Relaxed surfaces of PbHf15O32 (P1)

Miller indices refer to the conventional cell with roughly a = 9.5 Å, b = 8.5 Å, c = 9.5 Å, alpha = 110.9°, beta = 113.8°, gamma = 108.0°. A slab's termination, or an adsorbate's site, needn't be the most stable one. Unless it was free, the lattice is the bulk crystal's, which may come from another functional.

A (-311) slab (60 Hf, 128 O and 4 Pb atoms), relaxed in r2SCAN with the first 84 atoms held:
192
Lattice="13.5288 0 0 -6.4754 13.0792 0 0 0 27.0179" pbc="T T F"
O 1.518 0.217 11.238
O -1.708 6.693 11.239
O 5.047 6.756 11.245
O 8.264 0.225 11.252
Hf 1.77 2.418 11.577
Hf 8.538 2.421 11.565
Pb -1.487 8.942 11.604
Hf 5.3 8.97 11.562
O 1.589 4.448 11.709
O 8.348 4.45 11.728
O 5.114 11.002 11.726
O -1.631 11.053 11.704
Hf 10.288 5.339 11.83
Hf 3.536 5.357 11.823
Hf 0.309 11.898 11.844
Hf 7.061 11.896 11.835
Hf 0.291 5.998 11.98
Hf 7.047 6.025 11.998
Hf -2.97 12.568 11.993
Hf 3.803 12.558 12.03
O 5.46 0.378 12.099
O 12.228 0.378 12.09
O 2.228 6.92 12.08
O 8.993 6.92 12.079
Hf 5.283 2.396 12.249
Hf 12.044 2.409 12.259
Hf 8.759 8.949 12.263
Hf 2.062 8.953 12.251
O -1.223 4.597 12.588
O 5.538 4.604 12.551
O -4.479 11.16 12.583
O 2.305 11.163 12.605
O 3.275 1.484 12.768
O 10.045 1.491 12.777
O 0.089 8.008 12.773
O 6.808 8.038 12.761
O 7.229 2.268 13.141
O 3.992 8.827 13.146
O 0.461 2.265 13.151
O -2.859 8.838 13.205
O 3.278 4.984 13.813
O 10.125 4.981 13.828
O 0.112 11.513 13.838
O 6.875 11.513 13.829
O 0.52 5.769 14.204
O 7.367 5.801 14.198
O -2.711 12.296 14.211
O 4.064 12.3 14.22
O 5.054 2.57 14.395
O 11.809 2.633 14.401
O 1.805 9.174 14.395
O 8.551 9.181 14.409
Hf -1.466 4.847 14.718
Hf -4.704 11.377 14.721
Hf 2.057 11.374 14.734
Pb 5.275 4.819 14.76
O 1.582 0.327 14.885
O 8.351 0.325 14.865
O -1.652 6.879 14.883
O 5.131 6.93 14.861
Hf 3.521 1.216 14.986
Hf 10.298 1.234 14.98
Hf 0.294 7.773 14.992
Hf 7.072 7.775 15.001
Hf 7.053 1.875 15.136
Hf 0.28 1.902 15.155
O 2.226 2.797 15.235
O 8.991 2.797 15.236
Hf -2.964 8.435 15.186
Hf 3.793 8.444 15.15
O -1.014 9.335 15.246
O 5.747 9.334 15.255
Hf 1.992 4.826 15.42
Hf 8.824 4.83 15.408
Hf -1.198 11.365 15.416
Hf 5.57 11.352 15.406
O 5.54 0.474 15.744
O 12.301 0.481 15.708
O 2.284 7.037 15.739
O 9.067 7.04 15.761
O 0.041 3.915 15.918
O 6.851 3.885 15.93
O -3.197 10.447 15.934
O 3.562 10.44 15.925
O 3.184 0.094 7.537
O 9.818 0.16 7.487
O -0.064 6.631 7.534
O 6.69 6.629 7.545
O 0.243 0.986 7.97
O 6.938 0.959 7.987
O -3.05 7.479 7.979
O 3.709 7.477 7.989
O 5.213 10.723 8.036
O 1.677 4.295 8.074
O 8.432 4.296 8.06
O -1.561 10.828 8.082
Pb 5.238 13.061 8.34
O 11.589 2.2 8.378
Hf 1.691 6.529 8.423
Hf 8.449 6.515 8.419
O 8.318 8.634 8.43
Hf -1.541 13.074 8.425
O 4.787 2.104 8.48
O 1.552 8.634 8.475
O -4.595 11.018 8.643
O 2.159 11.016 8.628
Hf 0.045 2.933 8.692
Hf 6.788 2.899 8.682
O -1.35 4.501 8.717
O 5.401 4.48 8.663
Hf -3.215 9.433 8.667
Hf 3.543 9.422 8.679
Hf -1.444 6.541 8.948
Hf 7.009 10.111 8.948
Hf 3.47 3.604 8.971
Hf 10.219 3.61 8.96
Hf 5.317 6.536 8.964
Hf 0.242 10.155 8.965
Hf -4.662 13.074 8.961
Hf 2.043 13.073 8.999
O -1.226 8.693 9.449
O 2.014 2.169 9.483
O 8.762 2.181 9.479
O 5.545 8.685 9.48
O 6.866 12.104 9.64
O 3.303 5.569 9.676
O 10.05 5.567 9.669
O 0.073 12.123 9.667
O 0.5 6.406 10.012
O 7.259 6.397 10.017
O -2.745 12.954 10.016
O 3.925 12.92 10.052
O 6.563 2.635 10.65
O -3.519 9.193 10.622
O 3.343 9.179 10.648
O -0.198 2.635 10.655
O 3.772 3.324 11.04
O 10.533 3.321 11.035
O 0.611 9.91 11.021
O 7.286 9.878 11.026
O 10.777 4.603 16.333
O 0.764 11.133 16.332
O 7.545 11.134 16.329
O 3.925 4.602 16.392
O 3.332 0.865 16.97
O 10.022 0.895 16.963
O 0.084 7.416 16.974
O 6.848 7.404 16.977
O 0.561 1.714 17.312
O 7.248 1.681 17.314
O -2.723 8.221 17.332
O 4.023 8.212 17.309
O 1.781 5.1 17.519
O 8.563 5.096 17.501
O -1.438 11.624 17.507
O 5.344 11.57 17.509
Hf 5.266 0.718 18.009
Hf 0.364 3.655 18.03
Hf 7.105 3.651 18.022
Hf 8.78 7.245 18.032
Hf 2.022 7.25 18.025
Hf -2.882 10.187 18.022
Hf 3.864 10.167 18.012
Pb 11.989 0.705 18.141
Hf 3.782 4.358 18.347
Hf 10.53 4.372 18.303
O 8.708 9.303 18.334
Hf 0.547 10.887 18.295
Hf 7.33 10.864 18.284
O 5.178 2.774 18.354
O 11.971 2.829 18.445
O 1.935 9.302 18.351
O 2.538 11.688 18.446
O -0.987 5.166 18.459
O 5.78 5.156 18.493
O -4.212 11.688 18.505
Hf 2.147 0.733 18.562
Hf 8.821 0.714 18.565
Hf -1.108 7.26 18.562
Hf 5.648 7.268 18.564
O 2.148 2.979 18.943
O 8.873 2.985 18.908
O -1.096 9.508 18.917
O 5.661 9.476 18.914
O 3.623 6.312 19.017
O 10.381 6.298 19.01
O -6.309 12.815 19.041
O 0.38 12.835 19
O 3.894 0.611 19.441
O 0.641 7.141 19.446
O 7.403 7.144 19.447
O 10.482 0.616 19.608

A (-311) slab (60 Hf, 128 O and 4 Pb atoms), relaxed in r2SCAN with the first 88 atoms held:
192
Lattice="13.5288 0 0 -6.4754 13.0792 0 0 0 28.2347" pbc="T T F"
O 7.367 5.801 11.649
O 0.52 5.769 11.656
O -2.711 12.296 11.663
O 4.064 12.3 11.672
O 5.054 2.57 11.847
O 1.805 9.174 11.847
O 11.809 2.633 11.853
O 8.551 9.181 11.861
Hf -1.466 4.847 12.17
Pb 5.275 4.819 12.212
Hf -4.704 11.377 12.173
Hf 2.057 11.374 12.185
O 1.582 0.327 12.337
O 8.351 0.325 12.317
O -1.652 6.879 12.334
O 5.131 6.93 12.312
Hf 3.521 1.216 12.438
Hf 10.298 1.234 12.431
Hf 0.294 7.773 12.444
Hf 7.072 7.775 12.453
Hf 0.28 1.902 12.606
Hf 7.053 1.875 12.588
Hf -2.964 8.435 12.638
Hf 3.793 8.444 12.602
O 2.226 2.797 12.687
O 8.991 2.797 12.688
O -1.014 9.335 12.698
O 5.747 9.334 12.707
Hf 1.992 4.826 12.872
Hf 8.824 4.83 12.86
Hf -1.198 11.365 12.868
Hf 5.57 11.352 12.858
O 5.54 0.474 13.196
O 12.301 0.481 13.16
O 2.284 7.037 13.191
O 9.067 7.04 13.213
O 0.041 3.915 13.37
O 6.851 3.885 13.381
O -3.197 10.447 13.386
O 3.562 10.44 13.376
O 7.515 11.224 13.75
O 3.903 4.715 13.813
O 10.754 4.704 13.755
O 0.748 11.221 13.76
O 3.359 0.858 14.436
O 10.04 0.861 14.422
O 0.108 7.39 14.437
O 6.874 7.39 14.446
O 7.282 1.646 14.812
O 0.601 1.678 14.806
O -2.703 8.177 14.829
O 4.052 8.173 14.82
O 1.784 5.058 15.017
O 8.567 5.051 15.003
O 5.341 11.526 15.003
O -1.433 11.59 15.01
Hf 5.296 0.724 15.327
Hf 2.058 7.254 15.33
Hf 8.82 7.251 15.342
Pb 12.037 0.696 15.369
O 5.11 2.756 15.491
O 11.894 2.807 15.469
O 1.868 9.283 15.493
O 8.638 9.281 15.474
Hf 0.305 3.652 15.609
Hf 7.057 3.65 15.6
Hf -2.944 10.19 15.588
Hf 3.808 10.172 15.595
Hf 7.34 10.831 15.745
Hf 3.799 4.312 15.795
Hf 10.555 4.321 15.758
Hf 0.567 10.858 15.763
O -4.251 11.753 15.845
O 2.513 11.753 15.844
O -1.02 5.211 15.863
O 5.748 5.212 15.855
Hf 2.058 0.707 16.016
Hf 8.754 0.703 16.028
Hf -1.196 7.229 16.014
Hf 5.565 7.242 16.024
O 9.046 2.914 16.348
O -0.941 9.437 16.316
O 2.301 2.916 16.37
O 5.827 9.43 16.353
O 3.566 6.324 16.542
O 10.324 6.317 16.533
O 7.138 12.842 16.538
O 0.328 12.871 16.526
O 9.302 0.537 7.916
O 6.734 2.568 8.13
O 3.474 9.066 8.128
O -0.068 2.489 8.171
O -1.507 6.32 8.515
O 0.626 9.999 8.543
O 3.737 3.369 8.585
O 10.503 3.382 8.618
Pb -1.505 8.817 8.648
O 7.3 9.881 8.585
O 1.661 0.139 8.673
O 5.273 6.749 8.674
O 8.172 0.252 8.832
O -1.748 11.184 8.931
Hf 1.695 2.403 9.045
Hf 8.513 2.46 8.999
Hf 5.186 8.945 9.002
O 1.574 4.491 9.084
O 8.342 4.569 9.055
O 8.946 7.015 9.075
O 5.123 11.062 9.062
O 2.188 6.888 9.17
O 5.392 0.413 9.343
Hf 3.543 5.313 9.275
Hf 10.373 5.301 9.27
Hf 0.188 11.797 9.315
Hf 7.106 11.848 9.291
O 12.216 0.344 9.369
Hf 5.369 2.443 9.542
Hf 0.242 5.973 9.544
Hf 3.802 12.567 9.544
Hf 12.093 2.409 9.601
Hf 7.029 6.033 9.559
Hf 2.071 8.957 9.564
Hf -3.026 12.595 9.585
Hf 8.683 8.915 9.816
O 5.553 4.611 10.049
O -4.451 11.086 10.081
O 2.335 11.157 10.095
O -1.195 4.522 10.151
O 0.119 7.944 10.209
O 10.06 1.444 10.298
O 3.252 1.466 10.292
O 6.87 8.009 10.325
O 0.502 2.273 10.636
O 7.282 2.334 10.619
O -2.918 8.706 10.57
O 4.022 8.812 10.61
O 3.252 5.08 11.229
O 10.099 5.09 11.25
O 0.067 11.544 11.27
O 6.876 11.545 11.256
O 4.001 0.436 16.917
O 0.795 7.023 16.919
O 10.689 0.48 17.007
O 7.577 7.069 16.961
O 0.086 3.275 17.602
O 6.898 3.453 17.603
O 3.6 9.848 17.585
O -3.344 9.897 17.559
O 4.08 4.108 17.916
O 10.794 4.101 17.917
O 7.482 10.642 17.883
O 0.792 10.692 17.975
O 8.545 0.998 18.139
O -1.349 7.329 18.111
O 5.364 7.476 18.15
O 1.827 0.916 18.164
Hf 8.769 3.158 18.631
Hf 5.459 9.668 18.616
Hf -6.178 12.641 18.647
O 5.781 1.21 18.739
Hf 2.004 3.125 18.663
Hf -2.837 6.036 18.651
Hf 3.869 6.055 18.657
Hf 0.635 12.632 18.663
Hf 3.904 0.355 18.897
Hf 0.605 6.765 18.884
Hf 7.469 6.867 18.904
O 2.607 7.577 18.897
Pb -1.221 9.679 18.921
O 5.444 11.722 18.948
Hf 10.51 0.246 18.96
O 1.94 5.172 18.958
O 8.751 5.249 19.024
Hf -4.615 9.815 19.009
O 12.538 1.022 19.141
Hf -1.134 3.16 19.191
Hf 5.637 3.186 19.199
O 9.422 7.702 19.204
Hf 2.382 9.665 19.188
O -1.204 12.021 19.438
O 5.966 5.367 19.456
O 10.392 2.202 19.621
O -1.161 5.29 19.624
O 7.143 8.782 19.585
O -4.509 11.75 19.645
O 2.429 11.957 19.56
O 3.637 2.202 19.657
O 0.625 8.581 19.808
O 0.639 2.999 20.065
O 7.411 2.979 20.06
O 4.137 9.536 20.067
O 4.817 5.061 20.336

A (111) slab (60 Hf, 128 O and 4 Pb atoms), relaxed in r2SCAN with the first 80 atoms held:
192
Lattice="14.5983 0 0 6.1905 13.5091 0 0 0 25.8805" pbc="T T F"
O 6.151 2.896 10.826
O 13.451 2.916 10.832
O 16.632 9.646 10.767
O 9.258 9.67 10.833
O 2.274 3.967 11.03
O 9.571 3.954 11.002
O 5.377 10.692 11.024
O 12.637 10.731 11.012
Hf 8.062 2.495 11.449
Hf 4.166 2.985 11.369
Hf 11.47 2.992 11.374
Hf 7.279 9.745 11.377
Pb 14.614 9.754 11.375
Hf 15.346 2.519 11.477
Hf 11.156 9.246 11.463
Hf 18.487 9.241 11.471
Hf 13.333 6.541 11.619
Hf 6.021 6.554 11.604
Hf 9.127 13.305 11.606
Hf 16.431 13.326 11.603
Hf 9.941 6.078 11.658
Hf 17.216 6.065 11.698
Hf 13.005 12.833 11.703
Hf 20.294 12.812 11.709
O 11.835 5.093 12.04
O 4.522 5.097 12.059
O 7.613 11.854 12.055
O 14.922 11.906 12.093
O 15.235 6.145 12.241
O 7.944 6.169 12.169
O 11.024 12.904 12.237
O 18.315 12.893 12.244
O 2.624 1.762 12.457
O 9.929 1.768 12.471
O 5.728 8.512 12.48
O 12.968 8.465 12.51
O 7.077 1.065 12.716
O 14.357 1.068 12.714
O 10.152 7.824 12.714
O 17.462 7.821 12.716
O 7.572 3.488 13.164
O 14.898 3.547 13.181
O 10.713 10.294 13.181
O 18.005 10.284 13.178
O 4.752 2.831 13.421
O 12.067 2.831 13.43
O 7.859 9.598 13.425
O 15.143 9.592 13.477
O 9.933 5.192 13.599
O 2.559 5.215 13.666
O 5.642 11.95 13.658
O 12.942 11.97 13.665
O 5.937 6.276 13.845
O 9.062 13.008 13.834
O 13.276 6.237 13.856
O 16.363 13.021 13.862
Pb 7.914 5.299 14.207
Hf 15.178 5.29 14.209
Hf 10.961 12.046 14.206
Hf 18.256 12.039 14.201
Hf 4.456 4.791 14.296
Hf 11.787 4.786 14.304
Hf 7.553 11.549 14.281
Hf 14.838 11.573 14.309
Hf 13.919 2.099 14.436
Hf 17.026 8.85 14.438
Hf 9.731 8.871 14.435
Hf 3.242 1.623 14.491
Hf 10.517 1.61 14.53
Hf 6.634 2.086 14.451
Hf 6.305 8.378 14.535
Hf 13.595 8.357 14.542
O 5.136 0.639 14.872
O 12.421 0.642 14.891
O 15.512 7.399 14.887
O 8.223 7.451 14.925
O 1.244 1.714 15.001
O 8.535 1.69 15.073
O 4.325 8.449 15.069
O 11.615 8.438 15.076
O 6.317 12.385 7.538
O 3.281 5.679 7.611
O 10.565 5.673 7.61
O 13.643 12.451 7.604
O 2.655 0.829 7.813
O 7.665 4.966 7.888
O 14.97 4.982 7.885
O 5.574 7.501 7.947
O 12.866 7.49 7.932
O 10.78 11.714 7.889
O 18.036 11.71 7.866
O 9.787 0.751 7.956
O 5.987 1.618 8.149
O 9.064 8.381 8.142
O 16.375 8.366 8.115
O 13.217 1.637 8.155
Pb 0.626 0.686 8.419
Hf 7.847 0.628 8.548
Hf 10.91 7.381 8.539
Hf 4.32 0.201 8.643
Hf 11.548 0.171 8.649
Hf 7.327 6.954 8.634
Hf 14.633 6.958 8.606
Hf 3.618 7.383 8.551
Hf 9.555 4.434 8.795
Hf 2.28 4.451 8.803
Hf 16.663 10.424 8.839
Hf 5.356 11.176 8.838
Hf 12.661 11.186 8.788
Hf 6.247 3.662 8.902
Hf 13.533 3.695 8.912
Hf 9.351 10.425 8.901
O 8.158 2.789 9.216
O 15.475 2.821 9.222
O 11.254 9.537 9.222
O 18.572 9.54 9.193
O 14.596 10.46 9.18
O 4.198 3.713 9.291
O 11.498 3.713 9.278
O 7.299 10.484 9.296
O 9.266 6.219 9.708
O 16.582 6.225 9.724
O 12.37 12.965 9.731
O 19.554 12.89 9.775
O 6.34 5.524 9.889
O 13.648 5.524 9.891
O 9.438 12.296 9.876
O 16.706 12.271 9.893
O 3.955 1.204 10.385
O 11.241 1.213 10.389
O 14.307 7.908 10.369
O 7.027 7.971 10.379
O 1.028 0.541 10.616
O 8.34 0.534 10.586
O 4.147 7.281 10.591
O 11.43 7.277 10.577
O 13.647 4.066 15.324
O 9.448 10.828 15.313
O 16.735 10.822 15.306
O 6.305 4.023 15.354
O 3.447 3.397 15.516
O 10.734 3.399 15.515
O 6.537 10.141 15.509
O 13.834 10.149 15.517
O 4.139 5.839 16.003
O 11.428 5.831 16.005
O 7.214 12.51 16.021
O 14.532 12.589 16.021
O 8.488 5.142 16.238
O 15.812 5.149 16.177
O 11.625 11.878 16.172
O 18.896 11.881 16.171
O 3.277 0.892 16.579
O 10.492 0.898 16.615
O 13.578 7.646 16.614
O 6.279 7.657 16.634
O 6.542 1.793 16.705
O 13.783 1.832 16.739
O 9.632 8.578 16.705
O 16.925 8.568 16.674
Hf 8.448 0.942 17.015
Hf 4.225 7.688 17.003
Hf 11.525 7.69 17.011
Hf 5.169 0.132 17.111
Hf 12.411 0.163 17.082
Pb 1.193 0.92 17.103
Hf 15.516 6.928 17.09
Hf 8.2 6.953 17.132
Hf 3.161 4.416 17.265
Hf 10.446 4.411 17.269
Hf 17.266 10.727 17.338
Hf 6.242 11.103 17.28
Hf 13.552 11.135 17.277
Hf 6.859 3.97 17.371
Hf 14.145 3.992 17.357
Hf 9.959 10.72 17.351
O 8.719 2.976 17.769
O 1.435 3.073 17.819
O 4.508 9.726 17.761
O 11.819 9.734 17.764
O 15.313 10.587 17.945
O 4.909 3.861 17.968
O 12.198 3.879 17.963
O 10.113 6.392 18.019
O 17.413 6.397 18.012
O 8.007 10.557 17.958
O 13.226 13.118 18.034
O 20.462 13.06 18.079
O 7.22 5.683 18.308
O 14.502 5.698 18.282
O 10.306 12.429 18.281
O 17.6 12.432 18.276

A (1-31) slab (60 Hf, 128 O and 4 Pb atoms), relaxed in r2SCAN with the first 80 atoms held:
192
Lattice="14.5944 0 0 -6.1844 13.5077 0 0 0 25.929" pbc="T T F"
O 4.612 0.469 10.86
O 11.908 0.454 10.873
O 1.519 7.207 10.873
O 8.815 7.216 10.866
O -2.372 6.175 11.041
O 4.94 6.168 11.043
O 1.832 12.941 11.048
O -5.458 12.947 11.128
Hf 2.626 0.407 11.413
Hf 9.927 0.384 11.411
Hf -0.473 7.137 11.391
Hf 6.836 7.149 11.405
Hf 6.498 0.872 11.495
Hf 13.804 0.882 11.516
Hf 3.441 7.625 11.453
Hf 10.716 7.636 11.494
Hf 1.381 3.582 11.634
Pb 8.673 3.598 11.601
Hf -1.701 10.325 11.647
Hf 5.588 10.326 11.642
Hf 5.246 4.052 11.736
Hf 12.58 4.062 11.725
Hf 9.479 10.824 11.734
Hf 2.179 10.851 11.715
O -0.123 5.027 12.084
O 7.137 5.046 12.119
O -3.205 11.779 12.097
O 4.086 11.793 12.088
O 3.281 3.968 12.277
O 10.629 3.979 12.321
O 0.202 10.739 12.276
O 7.49 10.738 12.266
O 1.082 1.638 12.51
O 8.364 1.583 12.517
O -2.033 8.371 12.505
O 5.293 8.364 12.501
O 2.493 9.095 12.673
O 9.725 9.066 12.747
O 5.52 2.305 12.755
O 12.835 2.313 12.762
O 3.012 6.557 13.167
O 10.268 6.601 13.213
O -0.121 13.346 13.215
O 7.178 13.351 13.23
O 3.231 0.547 13.446
O 0.061 7.286 13.446
O 10.511 0.545 13.463
O 7.42 7.292 13.464
O -2.084 4.923 13.693
O 5.213 4.908 13.706
O -5.177 11.66 13.706
O 2.12 11.67 13.7
O 1.321 3.887 13.881
O -1.756 10.622 13.876
O 5.527 10.629 13.874
O 8.625 3.893 13.961
Hf 3.232 4.838 14.245
Hf 10.525 4.861 14.247
Hf 0.14 11.602 14.238
Hf 7.426 11.591 14.224
Hf -0.197 5.326 14.329
Hf 7.109 5.336 14.349
Hf -3.254 12.078 14.286
Hf 4.021 12.09 14.328
Pb 1.978 8.052 14.435
Hf 5.077 1.272 14.475
Hf 12.383 1.271 14.48
Hf 1.668 1.797 14.548
Hf 9.28 8.036 14.467
Hf 8.968 1.77 14.567
Hf -1.449 8.506 14.57
Hf 5.885 8.516 14.558
O 3.575 2.739 14.922
O 10.878 2.725 14.93
O 7.776 9.481 14.917
O 0.442 9.5 14.952
O -0.309 1.685 15.109
O 6.979 1.685 15.1
O -3.414 8.422 15.111
O 3.934 8.433 15.154
O -4.353 11.179 7.547
O -1.369 4.465 7.644
O 2.834 11.212 7.64
O 5.933 4.462 7.654
O 7.107 11.903 7.835
O 3.022 5.171 7.919
O 10.338 5.166 7.886
O -0.067 11.912 7.909
O 0.927 2.624 7.984
O 8.238 2.611 7.961
O -2.166 9.378 8.005
O 5.137 9.372 7.991
O 4.439 1.757 8.161
O 11.731 1.754 8.17
O 1.333 8.509 8.18
O 8.623 8.5 8.158
Hf 6.275 2.746 8.558
Hf -1.025 2.771 8.576
Hf 10.015 3.16 8.606
Hf -4.127 9.492 8.617
Hf 3.183 9.509 8.573
Hf 2.689 3.187 8.668
Hf -0.408 9.933 8.673
Hf 6.902 9.93 8.673
Pb -5.458 12.538 8.674
Hf -2.385 5.702 8.837
Hf 4.92 5.694 8.842
Hf 1.821 12.446 8.828
Hf 1.603 6.473 8.931
Hf 8.897 6.494 8.91
Hf -1.461 13.222 8.923
Hf 5.773 13.192 8.935
O 6.617 0.583 9.241
O 13.898 0.582 9.247
O 10.809 7.354 9.246
O -0.446 6.427 9.309
O 6.858 6.427 9.321
O 3.519 7.342 9.253
O -3.491 13.208 9.338
O 3.757 13.154 9.316
O 8.845 10.616 9.734
O 4.595 3.923 9.755
O 11.931 3.919 9.75
O 9.054 4.626 9.829
O 1.531 10.675 9.752
O 1.69 4.606 9.916
O -1.37 11.363 9.933
O 5.924 11.361 9.932
O 9.737 2.132 10.36
O 2.397 2.181 10.418
O -0.687 8.923 10.426
O 6.597 8.921 10.42
O -0.509 2.84 10.613
O 6.724 2.841 10.593
O -3.584 9.599 10.63
O 3.711 9.614 10.597
O -1.372 12.813 15.338
O 5.882 12.82 15.337
O 1.695 6.031 15.36
O 9.008 6.088 15.354
O 1.953 0.022 15.499
O -1.203 6.729 15.547
O 2.999 13.488 15.536
O 6.109 6.739 15.556
O -0.517 4.296 16.031
O -3.535 11.017 16.011
O 3.704 11.053 16.042
O 6.8 4.307 16.056
O 3.869 4.994 16.212
O 11.169 4.993 16.209
O 0.784 11.741 16.212
O 8.008 11.749 16.198
O 8.945 2.474 16.647
O 5.855 9.236 16.65
O 5.004 1.581 16.691
O 12.289 1.562 16.722
O 1.638 2.495 16.655
O 9.19 8.34 16.739
O -1.438 9.214 16.659
O 1.896 8.331 16.836
Hf 6.893 2.448 17.032
Hf -0.409 2.47 17.029
Hf -3.485 9.204 17.027
Hf 3.582 3.207 17.135
Hf 10.872 3.208 17.122
Hf 3.806 9.207 17.073
Hf 7.761 9.966 17.122
Hf 0.488 9.965 17.16
Hf -1.497 5.737 17.31
Hf 5.81 5.737 17.317
Hf 2.708 12.49 17.298
Hf 2.241 6.157 17.396
Hf 9.528 6.162 17.388
Pb -4.578 12.558 17.385
Hf -0.833 12.92 17.377
Hf 6.399 12.895 17.377
O -0.186 0.427 17.836
O 7.183 0.4 17.791
O -3.213 7.138 17.794
O 4.101 7.144 17.81
O 12.766 3.753 18.045
O 0.27 6.253 17.982
O 7.57 6.29 17.989
O 4.463 13.046 17.982
O 5.472 3.747 18.05
O 2.39 10.534 18.068
O 9.666 10.477 18.074
O -2.705 13.187 18.084
O 9.86 4.449 18.305
O 2.587 4.453 18.326
O -0.523 11.209 18.323
O 6.753 11.2 18.319

A (10-1) slab (30 Hf, 64 O and 2 Pb atoms), relaxed in r2SCAN with the first 44 atoms held:
96
Lattice="8.5293 0 0 -2.2034 8.2363 0 0 0 30.7024" pbc="T T F"
Hf 4.701 3.209 12.107
Hf -0.674 7.321 12.115
O 6.915 2.82 12.261
O 1.555 6.93 12.271
O 4.998 1.121 12.505
O -0.373 5.242 12.493
Hf 1.853 4.844 12.636
Hf 7.219 0.731 12.652
O 3.004 3.149 13.266
O 6.16 7.263 13.272
O 2.318 0.41 13.454
O 5.47 4.523 13.471
Hf 7.401 3.854 14.092
Hf 2.056 7.979 14.098
O -0.166 1.792 14.243
O 3.011 5.934 14.218
O 0.961 4.059 14.446
O 4.145 8.219 14.489
Hf 1.937 2.046 14.612
Hf 5.1 6.178 14.643
O 3.883 1.4 15.252
O 7.046 5.518 15.25
O 6.36 2.764 15.461
O 0.935 6.941 15.451
Hf 7.502 1.071 16.086
Pb 2.089 5.165 16.102
O 1.185 0.69 16.239
O 4.432 4.781 16.253
O 2.455 3.053 16.464
O 5.6 7.223 16.472
Hf 4.67 2.699 16.624
Hf -0.757 6.849 16.631
O 5.809 1.013 17.258
O 0.357 5.162 17.31
O -0.253 2.384 17.452
O 2.958 6.534 17.466
Hf 1.683 1.71 18.083
Hf 4.854 5.817 18.091
O 5.8 3.772 18.247
O 0.426 7.911 18.228
O 3.78 1.96 18.46
O -1.603 6.088 18.476
Hf -0.654 4.016 18.639
Hf 2.521 8.163 18.616
O 5.916 2.61 7.348
O 0.591 6.522 7.388
Pb 7.234 1.142 8.185
O 0.982 0.803 8.318
O 4.073 4.967 8.329
Hf 1.891 5.308 8.339
O 2.294 3.231 8.545
O 5.522 7.272 8.461
Hf 4.438 2.992 8.733
Hf -0.825 7.065 8.718
O 5.374 1.1 9.249
O -0.485 2.575 9.527
O 0.269 5.275 9.484
O 2.649 6.667 9.539
Hf 1.471 1.911 10.034
Hf 4.643 6.033 10.022
O 5.567 3.918 10.222
O 0.216 8.048 10.22
O 3.56 2.122 10.547
O 6.726 6.208 10.489
Hf 4.491 0.088 10.714
Hf -0.872 4.177 10.714
O 4.258 7.707 11.224
O 1.069 3.503 11.317
O 0.407 0.771 11.48
O 3.573 4.915 11.468
O 1.277 3.344 19.289
O 4.435 7.464 19.301
O 0.552 0.588 19.373
O 3.712 4.699 19.373
Hf 4.9 3.039 20.002
Hf -0.457 7.158 19.992
O 7.102 2.659 20.243
O 1.733 6.784 20.223
O 5.205 0.966 20.497
O -0.159 5.08 20.504
Hf 7.479 0.61 20.707
Hf 2.109 4.735 20.705
O 2.526 0.369 21.141
O 5.69 4.488 21.142
O 3.299 3.016 21.282
O 6.471 7.133 21.281
Hf -0.791 3.774 22.001
Hf 2.369 7.893 21.989
O 0.017 1.721 22.186
O 3.176 5.843 22.175
Hf 2.127 1.851 22.368
O 1.188 3.902 22.392
Hf 5.292 5.973 22.364
O 4.349 8.018 22.39
O 3.601 0.833 23.317
O 6.76 4.955 23.321
